Relaxed crystal structures

NbOBr2 (C2), relaxed in r2SCAN+D4:
{"group": "C2", "cell": {"a": 14.175, "b": 3.882, "c": 7.026, "beta": 105.32}, "sites": [["Nb", "4c", -0.0003, 0.04, 0.2142], ["O", "4c", -0.0006, 0.5065, 0.2208], ["Br", "4c", 0.1532, 0.0019, 0.0829], ["Br", "4c", 0.1299, -0.0042, 0.5685]]}

Si2OBr2 (C2/m), relaxed in r2SCAN+D4:
{"group": "C2/m", "cell": {"a": 8.277, "b": 3.994, "c": 8.202, "beta": 97.31}, "sites": [["O", "2a", 0, 0, 0], ["Si", "4i", -0.1846, 0, 0.0484], ["Br", "4i", -0.1779, 0, 0.3202]]}

SbOBr (Cmcm), relaxed in r2SCAN+D4:
{"group": "Cmcm", "cell": {"a": 5.668, "b": 11.958, "c": 4.166}, "sites": [["Sb", "4c", 0, 0.1109, 0.25], ["O", "4c", 0, 0.9436, 0.25], ["Br", "4c", 0, 0.6392, 0.25]]}

SbOBr (P21/m), relaxed in r2SCAN+D4:
{"group": "P2_1/m", "cell": {"a": 5.988, "b": 4.149, "c": 6.908, "beta": 119.53}, "sites": [["Sb", "2e", 0.1092, 0.25, 0.2199], ["O", "2e", -0.0734, 0.25, -0.1135], ["Br", "2e", 0.575, 0.25, 0.2838]]}

SbOBr (Ama2), relaxed in r2SCAN+D4:
{"group": "Ama2", "cell": {"a": 4.17, "b": 12.167, "c": 5.88}, "sites": [["Sb", "4b", 0.25, 0.1086, 0], ["O", "4b", 0.25, 0.9441, 0.0096], ["Br", "4b", 0.25, 0.1432, 0.4393]]}

SbOBr (Pnma), relaxed in r2SCAN+D4:
{"group": "Pnma", "cell": {"a": 11.646, "b": 4.152, "c": 6.437}, "sites": [["Sb", "4c", -0.0504, 0.25, 0.1845], ["O", "4c", 0.0172, 0.25, -0.1019], ["Br", "4c", 0.1427, 0.25, 0.387]]}

SbOBr (C2/m), relaxed in r2SCAN+D4:
{"group": "C2/m", "cell": {"a": 22.229, "b": 4.142, "c": 6.552, "beta": 102.77}, "sites": [["Sb", "4i", 0.095, 0, 0.3776], ["Sb", "4i", 0.6523, 0, 0.0627], ["O", "4i", 0.1335, 0, 0.1281], ["O", "4i", 0.615, 0, 0.3144], ["Br", "4i", 0.1962, 0, 0.6656], ["Br", "4i", 0.5499, 0, 0.7791]]}

TeOBr2 (C2/m), relaxed in r2SCAN+rVV10:
{"group": "C2/m", "cell": {"a": 16.888, "b": 4.048, "c": 6.157, "beta": 108}, "sites": [["Te", "4i", 0.2053, 0, 0.7668], ["O", "4i", 0.2704, 0, 0.1051], ["Br", "4i", 0.3619, 0, 0.6303], ["Br", "4i", 0.0645, 0, 0.824]]}

SbOBr (C2/c), relaxed in r2SCAN+D4:
{"group": "C2/c", "cell": {"a": 12.285, "b": 5.92, "c": 8.095, "beta": 85.85}, "sites": [["Sb", "8f", 0.109, -0.0428, 0.1106], ["O", "8f", -0.055, -0.0524, 0.1286], ["Br", "8f", 0.1466, 0.3848, 0.1619]]}

AsOBr (P21/m), relaxed in r2SCAN+rVV10:
{"group": "P2_1/m", "cell": {"a": 5.582, "b": 4.021, "c": 6.877, "beta": 122.53}, "sites": [["As", "2e", 0.119, 0.25, 0.1986], ["O", "2e", -0.0703, 0.25, -0.1104], ["Br", "2e", 0.6054, 0.25, 0.2968]]}
